Relaxed surfaces of LaH3C3O6 (R3m)

Miller indices refer to the conventional cell with roughly a = 10.9 Å, c = 4.2 Å. A slab's termination, or an adsorbate's site, needn't be the most stable one. Unless it was free, the lattice is the bulk crystal's, which may come from another functional.

A (11-20) slab (6 C, 6 H, 2 La and 12 O atoms), relaxed in r2SCAN:
26
Lattice="4.1711 0 0 1.3904 6.1943 0 0 0 27.3883" pbc="T T F"
H 4.566 3.582 7.652
O 2.105 3.044 8.606
C 0.989 3.606 8.576
O 4.672 4.21 9.586
H 3.499 0.234 10.877
O 0.512 1.869 10.922
C 0.357 0.612 10.955
La 2.64 3.512 11.025
O 2.683 5.985 11.074
O 4.741 4.251 12.398
O 2.693 2.175 13.153
C 4.556 4.856 13.497
H 0.732 1.918 13.583
H 3.512 5.015 13.805
C 1.775 1.759 13.891
O 1.303 5.273 14.235
O 1.96 1.154 14.99
O 4.074 2.888 16.315
La 4.03 0.415 16.363
C 3.137 3.709 16.433
H 2.109 3.331 16.512
O 3.293 4.966 16.467
O 1.891 1.113 17.802
C 2.38 0.509 18.812
O 4.886 6.141 18.782
H 1.785 0.484 19.737

A (10-11) slab (9 C, 9 H, 3 La and 18 O atoms), relaxed in r2SCAN with the first 16 atoms held:
39
Lattice="6.3484 0 0 -2.7174 5.7374 0 0 0 26.8676" pbc="T T F"
O 1.483 2.343 11.437
H 3.685 0.96 11.625
H -0.71 3.742 11.625
O 3.805 3.443 12.412
O 1.483 4.913 12.412
C 3.628 0.302 12.504
C -1.28 3.408 12.504
H 0.054 0.086 13.47
O 3.014 0.7 13.518
O -0.657 3.024 13.518
La 1.803 2.849 13.979
C 3.628 5.733 14.564
O 3.014 4.763 15.059
O 0.57 0.9 15.242
H 4.725 2.298 15.43
H 0.054 5.254 15.43
H 4.477 2.076 7.61
H -0.04 4.935 7.61
C 4.287 1.581 8.579
C -0.407 4.551 8.579
O 4.907 0.522 8.806
O -1.629 4.658 8.806
O 3.46 2.123 9.356
O 0.437 4.036 9.356
H 0.947 1.497 9.685
La 2.721 4.299 10.204
C 0.906 1.431 10.78
O 0.297 0.47 11.298
O 2.889 1.97 16.198
O 0.544 3.455 16.198
C 4.156 1.968 16.312
C 0 4.598 16.312
H 2.715 4.29 17.211
O 4.782 1.617 17.332
O -0.586 5.014 17.332
La 0.879 1.388 17.746
C 2.691 4.252 18.308
O 2.067 3.266 18.816
O 3.276 5.177 18.92

A (40-41) slab (18 C, 18 H, 6 La and 36 O atoms), relaxed in r2SCAN with the first 31 atoms held:
78
Lattice="8.3246 0 0 1.4109 8.2041 0 0 0 29.1111" pbc="T T F"
La 1.373 1.157 12.212
C 4.992 0.99 12.356
O 5.054 4.259 12.402
C 1.822 4.752 12.356
C 5.984 5.043 12.692
O 5.005 0.044 13.174
O 0.892 4.926 13.174
O 7.706 1.275 13.925
H 3.763 3.171 13.908
O 6.33 5.334 13.876
O 2.563 7.378 13.925
H 7.925 3.278 14.032
H 4.574 7.255 14.032
La 8.322 7.013 14.241
O 2.267 1.911 14.432
C 7.36 2.404 14.385
C 3.616 6.846 14.385
C 3.198 2.695 14.722
O 6.43 2.577 15.203
O 3.63 5.9 15.203
H 0.976 0.823 15.938
O 3.543 2.986 15.905
O 8.101 5.03 15.955
O 6.33 7.131 15.955
H 5.139 0.93 16.061
H 1.787 4.907 16.061
La 5.535 4.664 16.271
C 4.573 0.055 16.415
C 0.83 4.498 16.415
O 9.216 7.767 16.461
C 0.411 0.346 16.751
H 1.576 1.346 7.825
O 3.12 2.645 8.048
C 2.236 1.895 8.516
H 8.262 3.621 9.608
H 4.956 7.534 9.599
O 6.327 3.078 9.707
O 4.105 5.713 9.707
O 2.06 1.734 9.764
H 9.248 7.796 9.843
C 7.505 3.043 10.162
C 4.266 6.882 10.159
La 4.072 3.432 10.252
O 7.794 6.564 10.502
C 8.716 7.344 10.708
O 7.843 2.41 11.179
O 3.704 7.321 11.179
O 3.939 1.492 11.849
O 2.138 3.63 11.849
H 6.553 5.522 11.879
O 9.155 7.715 11.86
H 5.952 1.423 12.036
H 2.411 5.624 12.037
O 3.612 0.231 17.193
O 0.842 3.521 17.197
O 0.721 0.684 17.936
O 5.255 2.705 18.008
O 3.57 4.736 17.96
H 7.89 6.639 18.052
La 2.745 2.309 18.271
H 7.238 2.606 18.347
H 3.983 6.686 18.286
C 3.269 5.863 18.441
C 6.26 2.132 18.519
O 6.394 5.376 18.501
C 7.312 6.148 18.86
O 2.21 6.094 19.061
O 6.193 1.074 19.179
O 2.456 0.483 20.049
O 7.635 6.414 20.05
La 9.514 7.996 20.075
O 1.748 3.266 20.264
O 8.334 2.04 20.949
C 0.803 3.011 21.046
C 3.954 8.153 21.196
H 4.945 8.113 21.674
O 2.972 7.662 21.798
H 0.65 3.699 21.893
